Relaxed surfaces of Sc11B20Tl2 (P-6m2)

Miller indices refer to the conventional cell with roughly a = 3.2 Å, c = 43.1 Å. A slab's termination, or an adsorbate's site, needn't be the most stable one. Unless it was free, the lattice is the bulk crystal's, which may come from another functional.

A (10-17) slab (100 B, 55 Sc and 10 Tl atoms), relaxed in r2SCAN with the first 59 atoms held:
165
Lattice="3.1601 0 0 1.58 47.1987 0 0 0 27.4029" pbc="T T F"
B 1.58 9.679 11.504
B 3.16 29.902 11.502
B 1.58 41.401 11.618
Sc 3.16 39.423 11.738
Tl 3.16 17.346 11.915
B 1.58 37.446 11.858
B 1.58 1.746 11.974
B 3.16 21.962 11.969
Sc 1.58 20.068 12.126
Sc 1.58 46.97 12.095
B 3.16 44.987 12.213
B 3.16 9.315 12.341
B 1.58 29.532 12.336
Sc 1.58 7.312 12.449
Sc 3.16 27.547 12.452
B 3.16 5.335 12.57
B 1.58 25.572 12.574
B 3.16 37.075 12.691
Sc 1.58 35.095 12.81
B 3.16 33.119 12.931
B 1.58 44.617 13.046
Tl 1.58 13.562 13.229
Sc 3.16 42.641 13.167
B 1.58 40.661 13.286
B 1.58 4.964 13.403
B 3.16 25.203 13.408
Sc 3.16 2.991 13.525
Sc 1.58 23.225 13.527
B 1.58 1.005 13.641
B 3.16 21.229 13.639
B 1.58 32.749 13.764
Sc 1.58 10.469 13.851
Sc 3.16 30.766 13.882
B 3.16 8.568 14.005
B 1.58 28.791 14.003
B 3.16 40.29 14.119
Sc 1.58 38.313 14.239
Tl 1.58 16.235 14.416
B 3.16 36.335 14.359
B 3.16 0.635 14.475
B 1.58 20.852 14.47
Sc 3.16 18.957 14.627
Sc 3.16 45.859 14.596
B 1.58 43.877 14.714
B 1.58 8.204 14.842
B 3.16 28.421 14.837
Sc 3.16 6.202 14.951
Sc 1.58 26.436 14.953
B 1.58 4.224 15.071
B 3.16 24.462 15.075
B 1.58 35.965 15.193
Sc 3.16 33.984 15.311
B 1.58 32.008 15.432
B 3.16 43.506 15.547
Tl 3.16 12.451 15.73
Sc 1.58 41.53 15.668
B 3.16 39.55 15.787
B 3.16 3.854 15.904
B 1.58 24.092 15.909
Sc 3.16 29.706 7.501
Tl 1.553 15.788 7.688
Sc 1.58 37.272 7.714
B 1.58 27.934 7.804
B 3.16 7.294 7.898
B 3.16 39.046 7.856
Sc 3.16 44.832 8.055
B 3.16 35.393 8.155
B 1.58 46.589 8.215
B 1.58 7.13 8.304
B 3.16 27.475 8.449
Sc 3.16 4.992 8.464
Sc 1.58 25.463 8.477
B 1.58 42.981 8.515
Sc 1.58 12.596 8.625
B 1.58 34.975 8.754
B 1.58 3.282 8.9
B 3.16 23.64 8.866
Sc 3.16 32.984 8.854
Tl 1.58 18.603 9.016
B 1.58 30.982 9.055
Sc 1.58 40.543 9.098
B 3.16 42.559 9.109
B 3.16 11.031 9.254
B 3.16 38.507 9.42
Sc 1.58 0.869 9.466
B 3.16 2.848 9.518
Sc 3.16 21.321 9.543
B 1.58 23.183 9.482
B 3.16 30.65 9.837
B 1.58 46.052 9.78
Sc 3.16 8.554 9.918
B 1.58 10.573 9.921
Sc 1.58 28.668 10.03
B 1.58 6.433 10.064
B 3.16 26.667 10.094
B 1.58 38.178 10.227
B 1.58 34.18 10.439
Sc 3.16 36.201 10.365
Tl 3.151 14.731 10.464
B 3.16 45.725 10.588
Sc 1.58 43.756 10.728
B 3.16 41.739 10.788
B 3.16 6.089 10.873
B 1.58 26.308 10.911
Sc 1.58 4.115 11.083
B 1.58 22.321 11.147
Sc 3.16 24.368 11.086
B 3.16 2.065 11.152
B 3.16 33.831 11.26
Sc 1.58 31.881 11.383
Sc 3.16 11.643 11.478
Sc 1.58 1.87 16.02
Sc 3.16 22.057 15.967
B 1.58 20.083 16.128
B 1.58 47.118 16.143
Sc 1.58 29.645 16.324
B 3.16 31.688 16.253
Sc 3.16 9.382 16.433
B 1.58 7.486 16.52
B 3.16 27.669 16.537
B 1.58 39.213 16.617
Sc 3.16 37.197 16.678
B 1.58 35.225 16.817
B 3.16 19.695 16.947
Sc 1.58 17.752 17.045
Sc 1.58 44.748 17.038
B 3.16 46.766 16.964
Tl 3.161 14.995 17.248
B 3.16 42.772 17.178
B 3.16 7.104 17.336
B 1.58 27.333 17.347
Sc 1.58 5.071 17.372
Sc 3.16 25.2 17.488
B 3.16 3.091 17.563
B 1.58 23.223 17.554
B 3.16 34.9 17.626
B 3.16 30.91 17.884
Sc 1.58 32.886 17.94
B 1.58 42.443 17.985
B 3.16 22.773 18.168
B 1.58 2.753 18.342
B 1.58 38.393 18.295
Sc 3.16 40.408 18.306
Sc 3.16 0.758 18.545
B 1.58 30.477 18.509
B 3.16 18.912 18.568
Sc 1.58 20.953 18.563
B 3.16 45.97 18.648
Tl 1.577 11.252 18.726
Sc 1.58 8.102 18.915
B 3.16 37.97 18.89
B 3.16 6.232 18.974
Sc 3.16 28.778 18.953
B 1.58 26.639 19.107
B 1.58 18.48 19.244
B 3.16 34.365 19.191
B 1.58 45.554 19.249
Sc 1.58 36.123 19.352
B 3.16 26.47 19.509
B 1.58 41.904 19.55
B 1.58 5.763 19.607
Sc 3.16 43.677 19.692
Sc 3.16 3.992 19.902
Sc 3.16 16.901 19.868
Tl 1.581 13.997 20.04

A (10-10) slab (80 B, 44 Sc and 8 Tl atoms), relaxed in r2SCAN with the first 45 atoms held:
132
Lattice="3.1601 0 0 0 43.1362 0 0 0 24.9346" pbc="T T F"
B 0 1.759 11.099
B 0 5.278 11.099
B 0 8.797 11.099
B 0 12.32 11.099
B 0 15.857 11.099
Tl 0 20.106 11.099
Tl 0 23.03 11.099
B 0 27.279 11.099
B 0 30.817 11.099
B 0 34.339 11.099
B 0 37.858 11.099
B 0 41.377 11.099
B 1.58 1.759 12.011
B 1.58 5.278 12.011
B 1.58 8.797 12.011
B 1.58 12.319 12.011
B 1.58 15.864 12.011
B 1.58 27.272 12.011
B 1.58 30.817 12.011
B 1.58 34.339 12.011
B 1.58 37.858 12.011
B 1.58 41.377 12.011
Sc 0 0 12.923
Sc 0 3.52 12.923
Sc 0 7.042 12.923
Sc 0 10.565 12.923
Sc 0 14.078 12.923
Sc 0 17.532 12.923
Sc 0 25.604 12.923
Sc 0 29.058 12.923
Sc 0 32.572 12.923
Sc 0 36.094 12.923
Sc 0 39.616 12.923
B 1.58 1.759 13.836
B 1.58 5.278 13.836
B 1.58 8.797 13.836
B 1.58 12.32 13.836
B 1.58 15.857 13.836
Tl 1.58 20.106 13.836
Tl 1.58 23.03 13.836
B 1.58 27.279 13.836
B 1.58 30.817 13.836
B 1.58 34.339 13.836
B 1.58 37.858 13.836
B 1.58 41.377 13.836
Sc 0 17.367 7.422
Sc 0 25.769 7.422
Sc 0 0 7.553
Sc 0 3.518 7.553
Sc 0 7.036 7.555
Sc 0 10.545 7.557
Sc 0 14.012 7.554
Sc 0 29.124 7.554
Sc 0 32.591 7.557
Sc 0 36.1 7.555
Sc 0 39.618 7.553
Tl 1.58 20.067 7.81
Tl 1.58 23.069 7.81
B 1.58 1.759 8.405
B 1.58 5.276 8.406
B 1.58 8.793 8.408
B 1.58 12.302 8.415
B 1.58 15.818 8.394
B 1.58 27.318 8.394
B 1.58 30.834 8.415
B 1.58 34.343 8.408
B 1.58 37.86 8.406
B 1.58 41.377 8.405
B 0 1.759 9.282
B 0 5.276 9.282
B 0 8.79 9.284
B 0 12.297 9.292
B 0 15.821 9.279
B 0 27.315 9.279
B 0 30.839 9.292
B 0 34.346 9.284
B 0 37.86 9.282
B 0 41.377 9.282
Sc 1.58 17.557 10.117
Sc 1.58 25.58 10.117
Sc 1.58 0 10.186
Sc 1.58 3.519 10.187
Sc 1.58 7.038 10.188
Sc 1.58 10.553 10.194
Sc 1.58 14.068 10.19
Sc 1.58 29.068 10.19
Sc 1.58 32.583 10.194
Sc 1.58 36.098 10.188
Sc 1.58 39.617 10.187
B 0 1.76 14.728
B 0 5.28 14.728
B 0 8.803 14.727
B 0 12.34 14.727
B 0 15.934 14.737
B 0 27.202 14.737
B 0 30.796 14.727
B 0 34.333 14.727
B 0 37.856 14.728
B 0 41.376 14.728
Sc 1.58 0 15.59
Sc 1.58 3.519 15.591
Sc 1.58 7.042 15.59
Sc 1.58 10.575 15.594
Sc 1.58 14.142 15.616
Sc 1.58 17.709 15.627
Sc 1.58 25.428 15.627
Sc 1.58 28.994 15.616
Sc 1.58 32.561 15.594
Sc 1.58 36.094 15.59
Sc 1.58 39.617 15.591
B 0 1.76 16.623
B 0 5.281 16.622
B 0 8.805 16.621
B 0 12.348 16.618
B 0 15.964 16.618
B 0 27.172 16.618
B 0 30.788 16.618
B 0 34.331 16.621
B 0 37.855 16.622
B 0 41.377 16.623
Tl 0 20.083 17.025
Tl 0 23.053 17.025
B 1.58 1.759 17.117
B 1.58 5.282 17.117
B 1.58 8.805 17.114
B 1.58 12.347 17.106
B 1.58 15.941 17.097
B 1.58 27.195 17.097
B 1.58 30.789 17.106
B 1.58 34.332 17.114
B 1.58 37.854 17.117
B 1.58 41.377 17.117

A (10-17) slab (100 B, 55 Sc and 10 Tl atoms), relaxed in r2SCAN with the first 59 atoms held:
165
Lattice="3.1601 0 0 1.58 47.1987 0 0 0 27.2884" pbc="T T F"
B 1.58 33.235 11.385
B 3.16 44.733 11.501
Sc 1.58 42.756 11.621
B 3.16 40.778 11.74
Tl 1.58 20.678 11.797
B 3.16 5.078 11.856
B 1.58 25.295 11.851
Sc 1.58 3.103 11.978
Sc 3.16 23.4 12.008
B 3.16 1.121 12.095
B 1.58 12.648 12.224
B 3.16 32.864 12.219
Sc 3.16 10.645 12.332
Sc 1.58 30.879 12.335
B 1.58 8.667 12.452
B 3.16 28.905 12.456
B 1.58 40.408 12.574
Sc 3.16 38.427 12.693
B 1.58 36.451 12.813
B 1.58 0.751 12.929
Sc 1.58 45.973 13.049
Tl 3.16 16.894 13.111
B 3.16 43.993 13.168
B 3.16 8.297 13.286
B 1.58 28.535 13.29
Sc 1.58 6.323 13.407
Sc 3.16 26.557 13.41
B 3.16 4.338 13.524
B 1.58 24.561 13.522
B 3.16 36.081 13.647
Sc 3.16 13.801 13.734
Sc 1.58 34.098 13.765
B 1.58 11.9 13.888
B 3.16 32.124 13.886
B 1.58 43.623 14.002
Sc 3.16 41.645 14.122
B 1.58 39.667 14.242
Tl 3.16 19.567 14.298
B 1.58 3.967 14.358
B 3.16 24.184 14.353
Sc 3.16 1.993 14.479
Sc 1.58 22.29 14.509
B 1.58 0.01 14.596
B 3.16 11.537 14.725
B 1.58 31.754 14.72
Sc 1.58 9.534 14.833
Sc 3.16 29.768 14.836
B 3.16 7.557 14.953
B 1.58 27.794 14.957
B 3.16 39.297 15.075
Sc 1.58 37.317 15.194
B 3.16 35.34 15.314
B 1.58 46.839 15.43
Tl 1.58 15.783 15.613
Sc 3.16 44.862 15.551
B 1.58 42.882 15.669
B 1.58 7.186 15.787
B 3.16 27.424 15.791
Sc 3.16 5.212 15.909
Tl 2.133 19.032 7.546
Sc 3.16 40.614 7.589
B 1.58 42.382 7.74
B 1.579 10.635 7.788
B 3.161 30.84 7.778
Sc 3.16 0.967 7.936
B 1.58 38.741 8.039
B 1.58 2.724 8.098
B 3.16 10.471 8.193
B 1.581 30.671 8.183
Sc 1.58 8.331 8.35
Sc 3.161 28.532 8.335
Sc 3.156 15.9 8.439
B 3.16 46.316 8.398
B 3.16 38.331 8.645
Sc 1.58 36.317 8.727
B 3.16 6.618 8.783
Tl 3.149 21.808 8.78
B 1.582 26.819 8.773
Sc 3.16 43.879 8.984
B 1.58 45.893 8.992
B 1.581 14.37 9.132
B 3.16 34.505 9.126
Sc 3.16 4.204 9.349
B 1.58 41.846 9.304
B 1.58 6.183 9.4
B 3.162 26.402 9.413
Sc 1.583 24.53 9.46
B 1.58 2.187 9.663
B 1.58 34.067 9.737
Sc 1.581 11.901 9.805
B 3.16 13.917 9.803
Sc 3.16 32.1 9.808
B 3.16 9.773 9.95
B 1.58 29.987 9.943
B 3.16 41.519 10.112
Sc 1.58 39.543 10.248
B 3.16 37.545 10.339
Tl 1.002 18.1 10.376
B 3.16 1.86 10.471
Sc 3.16 47.089 10.611
B 1.58 45.072 10.671
B 1.58 9.425 10.757
B 3.16 29.648 10.752
B 1.58 5.398 11.034
Sc 3.16 7.45 10.966
B 3.161 25.623 11.038
Sc 1.581 27.671 10.961
B 1.58 37.193 11.153
Sc 1.586 15.004 11.349
Sc 3.16 35.249 11.333
B 3.16 13.057 11.403
Sc 1.58 25.426 15.92
B 1.58 3.254 16.026
B 3.161 23.454 16.026
B 1.58 35.004 16.148
Sc 3.16 32.965 16.206
Sc 1.578 12.716 16.316
B 3.16 10.82 16.402
B 1.58 31.019 16.383
B 3.16 42.542 16.5
Sc 1.58 40.521 16.562
B 3.16 38.545 16.703
B 3.16 2.902 16.847
B 1.581 23.071 16.848
Sc 1.58 0.882 16.921
Sc 3.163 21.108 16.935
Tl 1.573 18.339 17.133
B 1.58 46.103 17.061
B 1.58 10.438 17.219
B 3.16 30.668 17.2
Sc 3.16 8.406 17.255
Sc 1.58 28.646 17.265
B 1.58 6.427 17.449
B 3.16 26.661 17.457
B 1.58 38.212 17.509
B 1.58 34.163 17.817
Sc 3.16 36.166 17.832
B 3.16 45.773 17.868
B 3.16 6.089 18.228
B 1.58 26.315 18.239
B 3.16 41.716 18.179
Sc 1.58 43.734 18.19
Sc 1.58 4.092 18.429
Sc 3.161 24.303 18.437
B 3.16 33.706 18.417
B 3.16 2.104 18.531
B 1.582 22.278 18.465
Tl 3.115 14.593 18.608
Sc 3.161 11.438 18.797
B 3.16 29.854 18.849
Sc 1.58 31.876 18.805
B 1.58 41.29 18.774
B 1.58 9.568 18.856
B 1.58 1.687 19.132
B 3.162 21.843 19.135
B 1.58 37.665 19.069
Sc 3.16 39.432 19.226
B 3.16 45.233 19.431
B 3.16 9.1 19.49
B 1.58 29.395 19.485
Sc 1.58 47.007 19.573
Sc 1.582 20.253 19.746
Sc 1.58 7.329 19.787
Sc 3.16 27.613 19.787
Tl 3.159 17.34 19.927

A (10-15) slab (80 B, 44 Sc and 8 Tl atoms), relaxed in r2SCAN with the first 84 atoms held:
132
Lattice="3.1601 0 0 1.58 45.2545 0 0 0 30.11" pbc="T T F"
B 1.58 41.371 11.745
B 3.16 26.554 11.83
B 3.16 14.57 11.857
B 3.16 45 11.939
Sc 3.16 39.416 12.082
Sc 1.58 12.591 12.186
B 1.58 7.006 12.328
Tl 1.58 18.889 12.27
B 1.58 37.465 12.42
B 3.16 10.64 12.524
Sc 1.58 31.875 12.561
Sc 3.16 5.057 12.667
B 1.58 26.271 12.697
B 1.58 44.724 12.809
B 3.16 29.926 12.9
B 1.58 3.1 13.003
Sc 3.16 24.406 13.063
Sc 3.16 42.772 13.147
Sc 1.58 15.884 13.23
Tl 1.58 21.677 13.154
B 3.16 37.19 13.29
B 1.58 10.363 13.393
B 1.58 40.82 13.484
B 3.16 14.011 13.593
Sc 1.58 35.232 13.626
Sc 3.16 8.415 13.732
B 1.58 29.65 13.769
B 3.16 2.824 13.873
B 3.16 33.283 13.965
B 1.58 6.455 14.068
Sc 3.16 27.698 14.107
Sc 1.58 0.873 14.211
B 1.58 25.727 14.439
B 3.16 40.544 14.354
B 1.58 13.743 14.465
B 1.58 44.173 14.548
Sc 1.58 38.589 14.691
Sc 3.16 11.764 14.795
B 1.58 33.007 14.834
B 3.16 6.179 14.937
Tl 3.16 18.061 14.878
B 3.16 36.638 15.029
B 1.58 9.812 15.133
Sc 3.16 31.047 15.169
Sc 1.58 4.23 15.276
B 3.16 25.444 15.306
B 3.16 43.897 15.417
B 1.58 29.098 15.508
B 3.16 2.272 15.612
Sc 1.58 23.578 15.671
Sc 3.16 15.056 15.839
Tl 3.16 20.849 15.763
Sc 1.58 41.945 15.755
B 1.58 36.362 15.898
B 3.16 9.536 16.002
B 3.16 39.992 16.093
B 1.58 13.184 16.202
Sc 3.16 34.405 16.235
Sc 1.58 7.588 16.341
B 3.16 28.823 16.378
B 1.58 1.997 16.481
B 1.58 32.456 16.573
B 3.16 5.627 16.676
Sc 1.58 26.871 16.716
Sc 3.16 0.046 16.82
B 3.16 24.899 17.047
B 1.58 39.716 16.962
B 3.16 12.915 17.074
B 3.16 43.345 17.157
Sc 3.16 37.761 17.299
Sc 1.58 10.936 17.403
B 3.16 32.18 17.443
B 1.58 5.351 17.546
Tl 1.58 17.234 17.487
B 1.58 35.81 17.637
B 3.16 8.985 17.741
Sc 1.58 30.22 17.778
B 1.58 24.616 17.915
B 1.58 43.069 18.026
B 3.16 28.271 18.117
Sc 3.16 22.751 18.28
Sc 1.58 14.229 18.448
Tl 1.58 20.022 18.371
Sc 3.16 41.117 18.364
Sc 3.16 6.621 7.522
B 1.58 4.89 8.01
Sc 3.16 10.002 8.616
B 3.16 4.5 8.689
B 3.16 15.488 8.745
B 1.58 8.086 8.931
Sc 1.58 2.494 8.952
B 1.58 15.358 9.188
B 3.16 0.705 9.536
Sc 3.16 13.298 9.593
B 3.16 7.822 9.744
B 1.58 11.38 9.965
Sc 1.58 5.878 10.138
B 1.58 0.333 10.196
B 3.16 3.882 10.417
Sc 1.58 43.58 10.49
Sc 3.16 16.753 10.658
B 3.16 11.143 10.804
B 1.58 14.812 10.991
Sc 1.58 9.222 11.143
B 3.16 41.755 11.063
B 1.58 3.633 11.268
B 3.16 7.275 11.486
Sc 1.58 28.389 11.506
Sc 3.16 1.711 11.666
B 1.58 8.812 18.262
B 3.16 35.603 18.479
B 1.58 39.153 18.711
Sc 1.58 33.602 18.788
B 1.58 28.005 18.977
B 3.16 31.688 19.198
Sc 3.16 25.945 19.338
B 3.16 38.795 19.384
B 1.58 23.996 19.633
Sc 1.58 37.028 19.965
B 1.58 31.46 20.052
B 3.16 35.058 20.193
B 3.16 23.64 20.363
Sc 3.16 29.486 20.365
Tl 3.16 16.421 20.458
B 1.58 27.449 20.784
B 1.58 34.715 20.865
Sc 1.58 22.17 21.168
B 3.16 27.326 21.239
Tl 3.16 19.339 21.413
Sc 3.16 33.057 21.49
B 1.58 30.973 21.882
B 3.16 30.83 22.307

A (10-15) slab (80 B, 44 Sc and 8 Tl atoms), relaxed in r2SCAN with the first 52 atoms held:
132
Lattice="3.1601 0 0 1.58 45.2545 0 0 0 25.2426" pbc="T T F"
B 1.58 42.518 10.642
Sc 1.58 36.934 10.785
Sc 3.16 10.109 10.889
B 1.58 31.352 10.928
B 3.16 4.524 11.031
Tl 3.16 16.406 10.972
B 3.16 34.983 11.123
B 1.58 8.157 11.226
Sc 3.16 29.392 11.263
Sc 1.58 2.575 11.37
B 3.16 23.789 11.4
B 3.16 42.242 11.511
B 1.58 27.443 11.602
B 3.16 0.617 11.706
Sc 1.58 21.923 11.765
Sc 1.58 40.29 11.849
Sc 3.16 13.401 11.933
Tl 3.16 19.194 11.856
B 1.58 34.707 11.992
B 3.16 7.881 12.096
B 3.16 38.337 12.187
B 1.58 11.529 12.296
Sc 3.16 32.75 12.328
Sc 1.58 5.933 12.435
B 3.16 27.168 12.472
B 1.58 0.342 12.575
B 1.58 30.801 12.667
B 3.16 3.972 12.77
Sc 1.58 25.216 12.81
Sc 1.58 43.645 12.914
B 3.16 23.244 13.141
B 1.58 38.061 13.056
B 3.16 11.26 13.168
B 3.16 41.69 13.25
Sc 3.16 36.106 13.393
Sc 1.58 9.281 13.497
B 3.16 30.525 13.537
B 1.58 3.696 13.64
Tl 1.58 15.579 13.581
B 1.58 34.155 13.731
B 3.16 7.33 13.835
Sc 1.58 28.565 13.872
Sc 3.16 1.747 13.978
B 1.58 22.961 14.008
B 1.58 41.414 14.12
B 3.16 26.616 14.211
B 3.16 45.044 14.314
Sc 3.16 21.096 14.374
Sc 1.58 12.574 14.542
Tl 1.58 18.367 14.465
Sc 3.16 39.462 14.458
B 3.16 33.88 14.601
Sc 1.58 26.82 7.656
Sc 1.58 45.229 7.747
B 1.58 32.237 7.803
B 3.16 5.406 7.909
B 1.58 39.525 8.031
B 3.16 12.756 8.086
Tl 1.58 17.306 8.086
B 3.16 25.108 8.147
Sc 3.16 37.748 8.053
Sc 1.58 10.893 8.155
B 3.16 32.101 8.236
B 3.16 43.535 8.247
B 1.58 5.272 8.34
Sc 1.58 30.062 8.675
B 1.58 35.948 8.691
Sc 3.16 3.229 8.777
B 3.16 9.142 8.798
B 1.58 24.719 8.826
Tl 1.58 20.206 8.895
B 1.58 43.139 8.923
Sc 1.58 14.211 8.973
Sc 3.16 22.878 9.059
B 3.16 28.216 9.071
Sc 3.16 41.141 9.107
B 1.58 1.376 9.172
B 3.16 35.606 9.354
B 1.58 8.776 9.47
B 1.58 39.157 9.64
B 3.16 12.339 9.714
Sc 1.58 33.669 9.696
Sc 3.16 6.853 9.793
B 1.58 27.964 9.888
B 3.16 1.136 9.991
B 3.16 31.586 10.057
B 1.58 4.756 10.16
Sc 3.16 26.058 10.286
Sc 3.16 44.475 10.389
B 3.16 38.903 10.481
B 1.58 12.107 10.562
B 1.58 24.053 10.551
B 1.58 7.097 14.699
B 1.58 37.493 14.762
B 3.16 10.704 14.888
Sc 1.58 31.92 14.852
Sc 3.16 5.101 14.951
B 1.58 26.38 15.08
B 1.58 44.816 15.188
B 3.16 30.007 15.251
B 1.58 3.181 15.353
Sc 3.16 24.306 15.457
Sc 3.16 42.73 15.548
B 3.16 37.24 15.602
B 1.58 10.41 15.715
B 1.58 22.343 15.736
B 1.58 40.792 15.888
B 1.58 29.766 16.068
Sc 1.58 35.255 16.136
B 3.16 2.943 16.17
Sc 3.16 8.41 16.224
B 3.16 33.259 16.32
B 1.58 6.44 16.418
B 3.16 21.978 16.461
Sc 3.16 27.908 16.465
Sc 1.58 1.09 16.571
Tl 3.16 14.727 16.621
B 3.16 40.45 16.551
B 1.58 25.868 16.904
B 1.58 32.861 16.995
B 1.58 44.302 17.007
B 3.16 6.034 17.091
Sc 1.58 20.475 17.23
B 3.16 36.873 17.211
Sc 1.58 38.648 17.189
B 1.58 9.998 17.348
Sc 3.16 11.604 17.307
B 3.16 25.742 17.339
B 3.16 44.166 17.439
Tl 3.16 17.638 17.465
Sc 3.16 31.166 17.494
Sc 1.58 4.344 17.593
